Relaxed structures: amorphous Ge50Ga20S30

A learned potential made each cell by melting and quenching, and DFT then relaxed it at 0 K.

A cell of the glass, with its volume free (20 Ga, 50 Ge and 30 S atoms), relaxed in r2SCAN+rVV10:
100
Lattice="13.1358 0 0 0 13.1358 0 0 0 13.1358" pbc="T T T"
Ge 7.781 8.171 0.227
S 2.566 10.393 0.371
Ge 1.236 1.298 0.641
Ga 1.612 4.841 0.798
Ga 0.955 11.961 0.816
Ga 9.945 2.759 0.928
S 2.891 2.865 1.069
S 5.009 12.993 1.329
Ga 6.482 1.752 1.62
S 9.957 5.213 1.683
S 5.771 9.401 1.719
Ge 12.277 2.19 1.762
S 2.098 6.745 1.911
S 8.699 1.061 2.056
Ga 12.074 9.25 2.155
S 10.009 10.38 2.16
Ga 8.332 6.913 2.289
S 6.088 5.97 2.615
S 0.112 3.962 2.784
Ge 4.802 11.228 2.833
S 0.395 11.089 2.896
Ge 3.186 2.897 3.384
Ga 11.491 5.341 3.471
Ga 5.393 8.041 3.535
S 11.687 0.782 3.638
S 2.474 0.795 3.699
Ge 5.538 2.473 3.678
Ga 2.44 10.52 3.836
Ge 12.365 7.538 3.952
Ga 9.591 1.804 4.058
Ge 1.568 6.676 4.13
S 6.565 11.755 4.278
Ge 6.312 4.585 4.455
Ge 3.245 8.358 4.635
Ge 8.804 7.384 4.681
Ge 10.213 3.956 4.998
Ge 10.154 10.588 4.953
Ga 6.071 0.669 5.151
Ge 2.284 4.449 5.165
S 6.856 8.406 5.372
Ge 8.298 5.254 5.673
Ge 10.847 8.347 5.739
Ga 1.774 0.917 5.849
Ge 12.506 1.076 5.808
S 4.581 5.302 5.777
S 8.21 1.387 5.969
Ga 7.947 10.497 6.046
S 1.985 11.694 6.007
Ge 11.517 11.999 6.442
Ge 11.688 3.181 6.784
S 13.089 5.021 6.858
Ge 3.496 8.839 7.025
S 4.988 0.113 7.161
S 1.058 8.636 7.196
Ge 8.086 12.726 7.394
Ga 0.254 10.851 7.456
Ga 3.714 11.255 7.547
Ge 3.338 1.718 7.594
Ga 4.57 3.83 7.589
Ge 7.711 5.37 8.035
Ge 10.931 7.379 8.11
S 10.225 12.403 8.317
Ge 8.005 9.438 8.482
S 6.515 3.586 8.754
S 3.278 5.366 8.838
Ge 0.974 5.369 8.886
Ga 4.335 7.505 8.859
Ge 11.14 3.199 9.144
Ge 9.852 5.306 9.127
Ge 6.745 7.358 9.128
Ge 0.063 7.653 9.082
S 10.077 9.106 9.363
Ge 7.137 0.455 9.517
Ge 2.925 11.758 9.789
Ge 10.806 0.887 9.861
Ge 0.582 11.103 9.851
Ge 3.145 1.039 10.008
S 7.187 11.116 10.067
Ge 0.052 3.706 10.472
Ge 12.751 13.036 10.943
Ge 5.339 1.054 11.12
S 4.197 8.418 11.089
Ge 0.362 8.98 11.135
Ge 8.868 0.883 11.18
Ge 1.209 1.718 11.31
Ge 9.118 5.451 11.424
Ge 6.947 6.696 11.536
Ga 3.958 10.674 11.649
S 2.951 5.409 12.045
Ge 8.584 3.129 12.098
Ge 8.22 11.791 12.126
Ga 5.182 5.07 12.241
S 12.724 4.636 12.547
Ge 2.338 7.978 12.504
Ge 5.746 12.097 12.471
Ge 6.188 2.859 12.608
Ga 10.921 6.271 12.818
Ge 11.725 8.622 12.863
S 12.02 12.315 12.966
Ge 9.554 9.86 13.121

A cell of the glass, with its volume free (20 Ga, 50 Ge and 30 S atoms), relaxed in r2SCAN+rVV10:
100
Lattice="13.0684 0 0 0 13.0684 0 0 0 13.0684" pbc="T T T"
Ge 9.049 6.772 0.074
Ge 12.86 10.864 0.191
S 0.426 3.53 0.299
Ge 6.618 6.887 0.334
S 8.054 3.367 0.367
Ga 9.617 10.125 0.479
Ga 12.279 8.405 0.744
Ge 4.246 13.052 0.745
S 7.647 11.208 0.758
Ga 9.207 13.009 0.939
Ge 3.892 10.637 0.969
Ge 9.722 4.835 1.313
Ge 3.337 3.685 1.624
S 10.054 8.162 1.583
S 11.092 11.472 1.619
Ga 1.693 10.915 1.925
Ge 12.051 4.076 1.992
Ge 0.588 0.588 2.42
S 5.484 3.145 2.372
Ge 5.608 7.183 2.588
Ge 3.454 5.917 2.686
Ge 0.433 8.982 2.769
Ga 4.582 1.049 2.925
Ge 4.988 9.559 2.873
Ge 11.589 1.789 2.993
Ga 7.111 10.69 2.988
Ge 9.324 0.849 3.159
Ge 2.384 1.998 3.165
Ge 9.05 5.059 3.633
Ge 1.663 7.188 3.729
S 6.378 12.906 3.716
S 1.366 12.113 3.873
Ge 8.263 2.8 4.136
Ge 12.98 5.406 4.112
Ge 6.863 5.954 4.337
Ga 6.003 3.596 4.645
S 3.615 4.819 4.821
Ge 1.552 3.584 4.919
Ge 8.499 9.953 4.883
Ge 12.47 9.526 5.017
Ge 9.494 12.23 5.103
Ge 10.74 5.95 5.153
S 11.631 2.399 5.276
Ga 4.611 9.922 5.349
Ga 10.31 8.414 5.388
Ge 2.866 8.241 5.638
Ga 6.115 0.365 6.011
S 11.7 11.801 6.044
S 4.102 12.086 6.15
S 4.975 2.279 6.175
Ge 9.382 2.495 6.232
Ge 3.955 6.297 6.628
Ge 6.496 6.963 6.56
Ge 6.705 9.461 6.564
Ga 12.56 0.896 6.705
S 1.651 1.592 6.68
Ge 0.926 8.904 6.916
Ge 8.427 0.311 6.963
Ge 10.106 4.637 7.188
S 0.133 6.857 7.543
S 10.599 8.724 7.789
Ge 8.078 5.754 8.078
Ga 10.783 11.061 8.3
Ge 3.404 11.996 8.339
Ge 2.049 5.984 8.373
S 11.579 1.496 8.736
Ge 7.205 10.734 8.691
Ga 1.655 10.341 8.779
Ge 2.28 1.094 8.851
S 4.776 4.268 8.919
Ga 11.662 3.886 8.97
Ge 8.946 12.428 9.137
Ge 9.247 7.535 9.235
S 12.802 11.395 9.608
S 0.844 4.301 9.662
S 7.59 2.278 9.841
S 5.431 7.361 9.759
Ge 6.779 4.546 9.884
Ge 5.267 11.669 9.854
Ge 0.178 0.587 10.145
Ga 3.886 2.518 10.079
Ga 3.199 7.18 10.182
Ge 8.023 9.225 10.434
Ge 5.699 0.945 10.593
S 2.318 9.239 10.783
S 10.685 4.146 11.058
Ga 10.407 6.57 11.115
S 10.004 9.921 11.355
Ga 9.111 2.497 11.576
Ge 6.032 8.496 11.64
Ga 4.302 10.231 11.673
Ga 0.74 5.192 11.868
S 12.559 7.129 11.866
S 10.156 0.605 12.093
S 2.633 0.372 12.219
S 2.925 5.975 12.207
Ge 3.947 3.791 12.283
Ge 6.338 4.693 12.374
S 6.09 0.903 12.803
Ge 0.42 0.189 12.87

A cell of the glass, with its volume free (20 Ga, 50 Ge and 30 S atoms), relaxed in r2SCAN+rVV10:
100
Lattice="13.0777 0 0 0 13.0777 0 0 0 13.0777" pbc="T T T"
Ge 0.087 3.678 0.439
S 6.735 8.743 0.533
Ge 2.533 3.958 0.654
Ge 11.783 7.314 0.793
Ge 4.656 0.331 1.149
Ga 7.1 6.575 1.09
Ga 2.999 8.297 1.192
Ge 0.688 1.456 1.35
Ge 9.922 0.051 1.961
Ge 3.017 1.957 1.984
S 9.817 3.94 2.042
Ge 11.782 5.022 1.984
S 3.204 5.619 2.134
S 0.85 8.005 2.114
Ge 9.446 10.564 2.166
Ge 10.235 8.219 2.538
Ge 12.132 11.363 2.532
Ge 4.502 9.373 2.859
Ge 5.244 11.778 2.861
Ge 5.396 5.545 2.977
S 6.088 3.344 3.103
Ge 12.457 0.727 3.226
Ga 10.392 2.179 3.305
Ge 8.155 7.074 3.292
Ga 1.514 6.297 3.611
Ge 7.523 11.144 3.663
Ge 6.604 8.87 4.155
Ge 12.669 5.008 4.336
Ge 2.972 1.885 4.421
Ga 11.416 8.603 4.556
S 12.899 10.37 4.556
Ge 2.785 9.494 4.666
Ge 4.268 12.884 4.882
Ge 7.136 3.346 5.124
Ge 8.948 1.779 5.182
Ge 0.737 1.293 5.26
Ge 8.192 5.592 5.319
Ge 4.443 5.769 5.292
S 2.599 7.264 5.479
Ge 7.938 12.532 5.748
S 12.101 6.758 5.796
Ge 12.6 3.3 6.128
Ge 3.735 3.564 6.053
Ge 2.938 11.36 6.212
S 9.802 8.949 6.26
S 10.606 12.336 6.285
Ge 6.181 8.76 6.597
Ge 5.821 0.415 6.731
Ga 9.894 6.664 6.695
Ge 6.308 6.359 6.758
Ga 12.453 11.19 6.835
Ge 10.333 2.849 6.948
Ge 8.112 10.245 7.092
Ge 1.187 12.804 7.115
Ge 5.844 2.863 7.193
Ga 4.378 10.006 7.672
Ga 10.532 0.722 8.039
Ga 2.346 3.441 8.02
S 0.246 4.327 8.024
S 12.752 9.357 8.074
Ge 5.452 11.977 8.635
Ge 2.129 1.122 8.927
Ga 9.682 4.19 8.899
S 10.16 6.428 9.012
Ga 6.006 5.686 9.062
S 9.264 10.594 9.188
S 8.51 0.929 9.342
S 3.002 9.033 9.334
Ge 1.132 10.568 9.432
S 3.683 5.121 9.71
S 7.475 4.019 9.762
Ga 7.534 11.967 9.843
S 11.696 13.047 9.88
S 6.622 7.708 10.092
Ge 3.918 13.074 10.185
Ga 2.5 7.157 10.537
Ge 0.337 1.312 10.556
Ga 8.797 7.346 10.77
S 5.091 1.931 10.88
S 10.678 3.44 10.898
Ge 13.038 3.788 10.934
S 0.29 7.064 11.013
Ge 12.604 9.248 10.958
Ge 10.056 9.399 11.061
Ga 9.92 1.242 11.161
Ga 4.102 3.973 11.8
Ge 5.347 9.032 11.771
Ga 7.933 4.158 11.992
S 7.14 11.838 12.111
S 3.858 7.198 12.403
Ge 3.203 12.401 12.502
Ge 0.841 13.062 12.531
Ga 6.359 0.988 12.647
S 9.049 6.042 12.663
S 8.35 2.073 12.83
Ga 9.219 10.968 12.805
S 10.734 12.861 12.88
S 5.974 4.708 12.98
S 2.406 10.268 12.953
Ge 0.102 10.736 13.055

A cell of the glass, with its volume free (20 Ga, 50 Ge and 30 S atoms), relaxed in r2SCAN+rVV10:
100
Lattice="13.165 0 0 0 13.165 0 0 0 13.165" pbc="T T T"
Ge 4.342 3.245 0.05
Ge 1.204 10.384 0.137
S 6.422 9.502 0.167
Ge 13.155 5.319 0.554
Ga 10.048 3.863 0.714
Ga 3.408 7.167 0.657
S 2.09 0.819 0.945
S 8.187 2.318 0.917
Ge 12.228 9.219 0.903
Ge 9.41 6.233 0.994
S 5.624 12.941 1.124
Ge 5.753 7.511 1.255
Ga 12.868 1.136 1.461
S 2.792 10.442 1.798
Ge 12.176 3.471 1.872
Ga 6.736 11.05 1.868
S 8.949 11.912 1.855
Ge 1.42 6.74 2.052
Ga 3.449 12.539 2.066
S 3.886 3.535 2.227
Ge 10.923 10.769 2.491
S 0.12 8.427 2.795
Ge 7.606 2.596 3.169
S 7.176 4.845 3.185
Ge 12.174 12.818 3.3
Ga 9.327 6.003 3.391
Ga 6.331 8.297 3.462
Ga 5.123 2.223 3.614
S 5.816 10.515 3.778
Ge 11.15 4.501 3.913
S 3.889 0.304 4.133
S 1.551 5.698 4.16
S 0.916 11.953 4.344
Ge 8.535 7.995 4.465
Ge 10.227 9.709 4.559
Ge 9.578 2.74 4.766
Ga 1.828 0.736 5.232
Ga 11.284 0.986 5.181
Ge 5.303 6.975 5.155
Ge 12.676 6.001 5.273
Ge 12.156 8.437 5.443
Ga 6.562 4.873 5.466
S 0.136 2.349 5.558
S 4.731 3.321 5.649
Ga 2.966 6.877 5.647
Ga 0.626 10.149 5.944
S 2.761 9.267 5.959
S 8.269 3.674 6.392
Ge 9.584 11.233 6.388
Ge 6.117 8.889 6.625
S 8.14 7.746 6.87
Ge 11.251 12.878 7.213
S 2.758 1.173 7.29
Ge 7.253 11.206 7.304
S 6.895 0.509 7.361
Ga 4.999 1.885 7.453
S 2.658 5.688 7.516
Ge 0.44 5.502 7.58
S 11.553 7.959 7.653
Ga 9.732 9.265 7.762
Ge 0.025 3.12 7.915
Ge 0.012 11.491 7.9
S 10.839 3.438 8.036
Ga 3.034 9.286 8.273
S 5.047 8.13 8.487
Ge 2.11 12.633 8.655
S 3.936 11.35 8.791
Ge 10.38 1.273 8.898
S 7.654 5.09 9.291
Ge 7.967 1.159 9.372
S 4.739 2.791 9.511
Ge 7.907 10.598 9.635
Ga 9.949 4.943 9.852
Ge 0.215 6.47 9.868
Ge 1.401 8.596 9.94
Ge 12.815 10.371 10.042
Ge 6.834 3.141 10.317
Ge 6.299 8.881 10.289
Ga 0.513 2.683 10.395
Ge 10.521 9.398 10.354
S 4.472 5.951 10.463
Ge 1.648 0.58 10.72
Ge 11.112 6.963 10.666
Ga 6.654 6.551 10.881
Ge 11.515 1.792 10.994
Ge 7.66 12.593 11.106
S 9.895 3.335 11.536
Ge 1.097 4.811 11.49
Ge 4.703 10.081 11.781
Ge 0.254 12.037 11.774
Ge 5.267 12.535 11.99
Ge 2.579 8.779 12.092
Ge 3.46 1.158 12.185
Ge 3.363 5.283 12.268
S 9.802 9.843 12.418
Ge 11.599 0.16 12.749
Ga 9.502 12.116 12.722
Ge 6.703 3.681 12.845
Ge 7.28 6.091 13.115
Ge 11.423 6.991 13.114

A cell of the glass, with its volume free (20 Ga, 50 Ge and 30 S atoms), relaxed in r2SCAN+rVV10:
100
Lattice="13.1253 0 0 0 13.1253 0 0 0 13.1253" pbc="T T T"
Ge 12.73 0.956 0.491
Ga 6.334 10.098 0.499
S 10.085 3.103 0.591
Ga 10.587 10.447 0.618
S 3.371 2.308 0.692
Ge 5.559 12.493 0.67
Ge 8.554 9.076 0.753
Ge 8.789 6.609 1.248
Ge 10.898 12.779 1.526
Ge 8.96 1.268 1.588
S 11.053 6.668 1.565
S 5.229 5.187 1.697
S 12.734 9.885 1.746
Ge 13.037 3.043 1.87
S 1.851 6.693 2.016
S 5.183 8.821 2.004
Ga 3.408 10.2 2.202
Ge 2.286 2.981 2.585
Ge 4.217 12.414 2.734
Ge 3.373 5.182 2.936
Ge 8.588 9.768 3.087
Ga 0.432 8.259 3.222
S 7.796 11.858 3.325
Ge 8.353 6.028 3.626
Ge 7.828 2.17 3.698
Ge 11.809 12.246 3.713
Ge 11.693 4.02 3.849
Ge 2.959 1.014 3.952
Ge 6.593 4.333 4.132
S 2.277 9.365 4.092
Ga 10.617 10.164 4.4
Ge 7.417 8.126 4.502
Ge 5.859 11.785 4.545
Ge 0.912 12.904 4.666
Ge 9.964 2.529 4.819
Ge 10.544 6.069 4.858
Ge 11.872 8.124 4.935
Ga 3.843 5.801 5.211
S 0.334 3.451 5.255
S 5.176 7.746 5.279
S 10.814 0.485 5.36
Ge 6.573 0.822 5.444
Ge 1.394 10.786 5.721
Ge 4.332 1.786 5.94
S 1.889 6.787 6.096
Ga 12.902 1.28 6.19
S 7.582 4.323 6.424
Ge 9.399 11.052 6.403
S 8.265 8.899 6.513
Ge 4.133 4.061 6.832
Ge 12.758 9.285 6.933
Ge 5.476 10.52 6.878
Ga 0.714 4.966 6.96
Ge 9.546 3.344 7.145
Ge 3.21 11.291 7.234
Ge 10.301 5.649 7.314
Ge 7.992 12.97 7.253
Ge 4.99 8.14 7.557
Ge 3.369 0.533 7.786
S 2.342 4.007 8.212
Ga 6.096 4.413 8.192
Ga 8.657 7.322 8.206
S 12.443 1.745 8.313
S 12.296 5.931 8.28
Ge 10.835 10.384 8.268
Ge 2.671 6.972 8.383
Ge 6.417 11.884 8.726
Ge 8.804 1.605 8.757
S 6.479 6.723 8.823
S 0.912 8.666 8.753
Ga 1.365 1.063 9.01
Ga 2.338 10.398 9.285
Ge 5.02 0.595 9.654
Ge 6.65 2.537 9.683
S 9.413 8.991 9.701
Ga 11.772 11.904 9.951
S 0.913 12.167 10.145
Ga 7.547 10.411 10.353
Ge 10.184 0.537 10.517
Ge 12.883 3.771 10.775
S 1.782 2.377 10.878
S 10.138 5.479 11.106
Ga 3.81 10.335 11.179
S 5.871 9.213 11.425
S 3.518 5.634 11.635
Ge 8.386 12.432 11.585
S 11.717 10.322 11.716
S 0.29 7.414 11.763
Ge 4.113 12.697 11.788
Ge 11.353 2.131 11.942
Ge 6.769 3.185 12.023
Ge 2.007 0.814 12.531
Ga 11.635 6.191 12.611
Ga 8.614 4.725 12.68
Ga 0.416 9.5 12.785
Ga 4.655 4.109 12.866
Ga 1.813 6.162 12.913
Ge 7.209 0.933 13.005
S 0.164 4.431 13.088
S 2.627 9.641 13.117

A cell of the glass, with its volume free (20 Ga, 50 Ge and 30 S atoms), relaxed in r2SCAN+rVV10:
100
Lattice="13.1456 0 0 0 13.1456 0 0 0 13.1456" pbc="T T T"
Ge 0.531 6.04 0.286
Ga 12.904 12.509 0.347
Ge 5.25 5.737 0.402
S 11.06 9.482 0.706
S 7.953 11.197 0.666
Ge 1.578 3.885 0.923
Ge 0.166 10.222 1.047
Ga 7.912 0.252 1.141
Ge 7.339 6.74 1.348
Ge 5.932 10.428 1.323
Ge 9.553 5.642 1.573
S 5.718 1.033 1.785
Ge 12.463 2.987 1.863
S 2.608 12.293 1.892
Ge 3.803 4.596 1.984
Ge 10.878 7.602 2.03
Ge 11.801 0.632 2.121
Ge 0.003 6.948 2.531
Ga 4.835 12.18 2.539
Ge 9.472 0.724 2.839
Ge 6.591 8.633 2.841
Ge 4.921 2.692 3.204
Ge 10.81 4.311 3.199
Ge 0.739 9.126 3.252
S 3.432 5.971 3.736
Ga 1.892 0.013 3.945
S 12.771 12.725 3.902
Ga 9.159 2.76 4.067
Ge 10.121 8.518 4.168
Ge 8.229 10.023 4.199
Ge 12.739 5.326 4.311
Ga 4.823 7.948 4.404
Ge 2.834 2.224 4.503
S 6.675 3.32 4.595
Ge 9.311 12.237 4.615
Ge 2.68 9.103 4.738
Ga 1.876 4.473 4.801
S 5.157 11.968 4.767
Ge 12.136 9.608 5.045
Ge 3.016 11.48 5.322
S 9.425 6.747 5.507
Ge 11.583 11.956 5.834
S 9.438 2.39 6.317
Ga 11.709 6.275 6.295
Ge 6.151 1.857 6.437
S 7.811 10.059 6.412
Ge 8.237 0.39 6.494
S 5.627 7.323 6.574
Ga 1.789 7.915 6.726
Ge 3.624 1.796 6.769
S 0.103 1.809 6.889
S 2.007 5.408 6.926
Ga 7.888 7.902 6.896
S 12.585 8.324 6.968
Ge 2.743 12.64 7.415
Ga 11.346 2.711 7.655
Ge 0.412 13.046 8.149
S 11.408 4.947 8.197
Ge 2.952 3.731 8.338
Ga 4.785 8.779 8.314
S 2.601 9.241 8.361
Ge 6.348 3.158 8.518
S 10.106 10.93 8.597
S 5.719 10.927 8.766
Ga 8.929 13.034 8.808
S 8.949 7.63 9.008
S 8.438 3.358 9.2
S 10.852 1.208 9.371
Ge 4.851 4.848 9.417
Ge 3.924 12.276 9.508
Ga 12.037 11.701 9.64
Ge 5.343 1.17 9.927
S 1.715 6.375 9.894
Ga 12.971 5.041 10.037
Ge 5.402 7.163 9.984
S 1.104 0.843 10.132
Ge 1.367 3.108 10.13
Ge 9.121 9.63 10.269
S 12.809 9.574 10.379
Ga 7.35 13.118 10.608
Ge 7.664 6.631 10.745
Ge 6.866 10.731 10.889
Ga 8.039 4.199 11.241
Ga 11.023 8.589 11.633
Ge 3.058 11.329 11.634
Ga 10.48 1.205 11.665
Ge 5.635 4.15 11.693
Ge 11.741 6.192 11.787
S 11.246 12.229 11.84
Ge 1.993 7.271 11.92
S 4.775 2.074 12.034
Ge 1.287 9.593 11.988
Ge 4.376 7.538 12.149
S 8.269 1.365 12.253
Ga 2.444 2.464 12.254
Ge 4.986 9.897 12.32
Ge 10.037 4.665 12.532
S 8.043 7.94 12.638
S 11.608 2.923 12.719
Ge 2.024 0.089 12.874
